Relaxed structures: Hg2GeTe4

Biaxial strain was applied to Hg2GeTe4 in the (100) plane. Positive strain is tensile. Indices refer to the conventional cell of the ordered crystal (I-4). The atoms and the rest of the lattice relaxed, so that the only stress is the imposed one.

Hg2GeTe4 (I-4), relaxed in PBEsol (VASP):
{"group": "I-4", "cell": {"a": 6.091, "c": 12.017}, "sites": [["Ge", "2b", 0, 0, 0.5], ["Hg", "2a", 0, 0, 0], ["Hg", "2d", 0, 0.5, 0.75], ["Te", "8g", 0.1958, 0.2709, 0.3625]]}

Hg2GeTe4 (I-4), relaxed in GAM (VASP):
{"group": "I-4", "cell": {"a": 6.393, "c": 12.843}, "sites": [["Ge", "2b", 0, 0, 0.5], ["Hg", "2a", 0, 0, 0], ["Hg", "2d", 0, 0.5, 0.75], ["Te", "8g", 0.1995, 0.2557, 0.3705]]}

Hg2GeTe4 (I-4), -1% biaxial strain in the (100) plane, relaxed in HSE06 (VASP):
{"group": "C2", "cell": {"a": 8.704, "b": 12.229, "c": 6.097, "beta": 134.4}, "sites": [["Ge", "2a", 0, 0.4996, 0], ["Hg", "2a", 0, 0.0004, 0], ["Hg", "2b", 0, 0.7508, 0.5], ["Te", "4c", 0.2012, 0.3667, 0.9376], ["Te", "4c", 0.2393, 0.1329, 0.5396]]}

Hg2GeTe4 (I-4), -1% biaxial strain in the (100) plane, relaxed in PBEsol (VASP):
{"group": "C2", "cell": {"a": 8.616, "b": 11.897, "c": 6.03, "beta": 134.37}, "sites": [["Ge", "2a", 0, 0.4999, 0], ["Hg", "2a", 0, 0, 0], ["Hg", "2b", 0, 0.7511, 0.5], ["Te", "4c", 0.1956, 0.3615, 0.9224], ["Te", "4c", 0.2298, 0.1381, 0.5351]]}

Hg2GeTe4 (I-4), -1% biaxial strain in the (100) plane, relaxed in r2SCAN (VASP):
{"group": "C2", "cell": {"a": 8.735, "b": 12.196, "c": 6.117, "beta": 134.37}, "sites": [["Ge", "2a", 0, 0.4996, 0], ["Hg", "2a", 0, 0.0004, 0], ["Hg", "2b", 0, 0.751, 0.5], ["Te", "4c", 0.2006, 0.366, 0.936], ["Te", "4c", 0.2385, 0.1335, 0.5395]]}

Hg2GeTe4 (I-4), -1% biaxial strain in the (100) plane, relaxed in GAM (VASP):
{"group": "C2", "cell": {"a": 9.036, "b": 12.714, "c": 6.33, "beta": 134.39}, "sites": [["Ge", "2a", 0, 0.4997, 0], ["Hg", "2a", 0, 0.0004, 0], ["Hg", "2b", 0, 0.7506, 0.5], ["Te", "4c", 0.1996, 0.3695, 0.9418], ["Te", "4c", 0.2448, 0.1302, 0.5468]]}

Hg2GeTe4 (I-4), -2% biaxial strain in the (100) plane, relaxed in HSE06 (VASP):
{"group": "C2", "cell": {"a": 8.701, "b": 12.106, "c": 6.036, "beta": 133.8}, "sites": [["Ge", "2a", 0, 0.4992, 0], ["Hg", "2a", 0, 0.0008, 0], ["Hg", "2b", 0, 0.7517, 0.5], ["Te", "4c", 0.201, 0.3656, 0.9349], ["Te", "4c", 0.2397, 0.1335, 0.5416]]}

Hg2GeTe4 (I-4), -2% biaxial strain in the (100) plane, relaxed in PBEsol (VASP):
{"group": "C2", "cell": {"a": 8.618, "b": 11.777, "c": 5.969, "beta": 133.75}, "sites": [["Ge", "2a", 0, 0.4998, 0], ["Hg", "2a", 0, 0.9999, 0], ["Hg", "2b", 0, 0.7522, 0.5], ["Te", "4c", 0.1953, 0.3605, 0.9199], ["Te", "4c", 0.2304, 0.1386, 0.5368]]}

Hg2GeTe4 (I-4), -2% biaxial strain in the (100) plane, relaxed in r2SCAN (VASP):
{"group": "C2", "cell": {"a": 8.735, "b": 12.073, "c": 6.055, "beta": 133.75}, "sites": [["Ge", "2a", 0, 0.4993, 0], ["Hg", "2a", 0, 0.0006, 0], ["Hg", "2b", 0, 0.752, 0.5], ["Te", "4c", 0.2003, 0.365, 0.9336], ["Te", "4c", 0.2391, 0.1341, 0.5413]]}

Hg2GeTe4 (I-4), -2% biaxial strain in the (100) plane, relaxed in GAM (VASP):
{"group": "C2", "cell": {"a": 9.033, "b": 12.586, "c": 6.266, "beta": 133.78}, "sites": [["Ge", "2a", 0, 0.4994, 0], ["Hg", "2a", 0, 0.0006, 0], ["Hg", "2b", 0, 0.7513, 0.5], ["Te", "4c", 0.1996, 0.3685, 0.9397], ["Te", "4c", 0.2454, 0.1309, 0.5488]]}

Hg2GeTe4 (I-4), -3% biaxial strain in the (100) plane, relaxed in HSE06 (VASP):
{"group": "C2", "cell": {"a": 8.698, "b": 11.982, "c": 5.974, "beta": 133.21}, "sites": [["Ge", "2a", 0, 0.4989, 0], ["Hg", "2a", 0, 0.0011, 0], ["Hg", "2b", 0, 0.7526, 0.5], ["Te", "4c", 0.2006, 0.3646, 0.9321], ["Te", "4c", 0.2401, 0.1341, 0.5434]]}

Hg2GeTe4 (I-4), -3% biaxial strain in the (100) plane, relaxed in PBEsol (VASP):
{"group": "C2", "cell": {"a": 8.623, "b": 11.656, "c": 5.908, "beta": 133.14}, "sites": [["Ge", "2a", 0, 0.4997, 0], ["Hg", "2a", 0, 0.9996, 0], ["Hg", "2b", 0, 0.7535, 0.5], ["Te", "4c", 0.1949, 0.3595, 0.9173], ["Te", "4c", 0.2311, 0.1391, 0.5382]]}

Hg2GeTe4 (I-4), -3% biaxial strain in the (100) plane, relaxed in r2SCAN (VASP):
{"group": "C2", "cell": {"a": 8.736, "b": 11.949, "c": 5.993, "beta": 133.13}, "sites": [["Ge", "2a", 0, 0.4992, 0], ["Hg", "2a", 0, 0.0006, 0], ["Hg", "2b", 0, 0.7531, 0.5], ["Te", "4c", 0.2, 0.3639, 0.931], ["Te", "4c", 0.2396, 0.1346, 0.5429]]}

Hg2GeTe4 (I-4), -3% biaxial strain in the (100) plane, relaxed in GAM (VASP):
{"group": "C2", "cell": {"a": 9.031, "b": 12.457, "c": 6.202, "beta": 133.17}, "sites": [["Ge", "2a", 0, 0.499, 0], ["Hg", "2a", 0, 0.001, 0], ["Hg", "2b", 0, 0.7521, 0.5], ["Te", "4c", 0.1996, 0.3675, 0.9375], ["Te", "4c", 0.2461, 0.1315, 0.5508]]}

Hg2GeTe4 (I-4), -3% biaxial strain in the (100) plane, other dimensions held, relaxed in HSE06 (VASP):
{"group": "C2", "cell": {"a": 8.581, "b": 11.982, "c": 5.974, "beta": 134.13}, "sites": [["Ge", "2a", 0, 0.5004, 0], ["Hg", "2a", 0, 0.9997, 0], ["Hg", "2b", 0, 0.2488, 0.5], ["Te", "4c", 0.1969, 0.636, 0.4665], ["Te", "4c", 0.2346, 0.8645, 0.9298]]}

Hg2GeTe4 (I-4), -3% biaxial strain in the (100) plane, other dimensions held, relaxed in PBEsol (VASP):
{"group": "C2", "cell": {"a": 8.486, "b": 11.656, "c": 5.908, "beta": 134.13}, "sites": [["Ge", "2a", 0, 0.4998, 0], ["Hg", "2a", 0, 0.0006, 0], ["Hg", "2b", 0, 0.2483, 0.5], ["Te", "4c", 0.1915, 0.641, 0.4698], ["Te", "4c", 0.2253, 0.8596, 0.9163]]}

Hg2GeTe4 (I-4), -3% biaxial strain in the (100) plane, other dimensions held, relaxed in r2SCAN (VASP):
{"group": "C2", "cell": {"a": 8.608, "b": 11.949, "c": 5.993, "beta": 134.13}, "sites": [["Ge", "2a", 0, 0.5003, 0], ["Hg", "2a", 0, 0, 0], ["Hg", "2b", 0, 0.2485, 0.5], ["Te", "4c", 0.1965, 0.6366, 0.4666], ["Te", "4c", 0.2339, 0.864, 0.929]]}

Hg2GeTe4 (I-4), -3% biaxial strain in the (100) plane, other dimensions held, relaxed in GAM (VASP):
{"group": "C2", "cell": {"a": 8.907, "b": 12.457, "c": 6.202, "beta": 134.13}, "sites": [["Ge", "2a", 0, 0.5005, 0], ["Hg", "2a", 0, 0.9996, 0], ["Hg", "2b", 0, 0.2489, 0.5], ["Te", "4c", 0.1966, 0.633, 0.4601], ["Te", "4c", 0.2406, 0.8675, 0.9353]]}
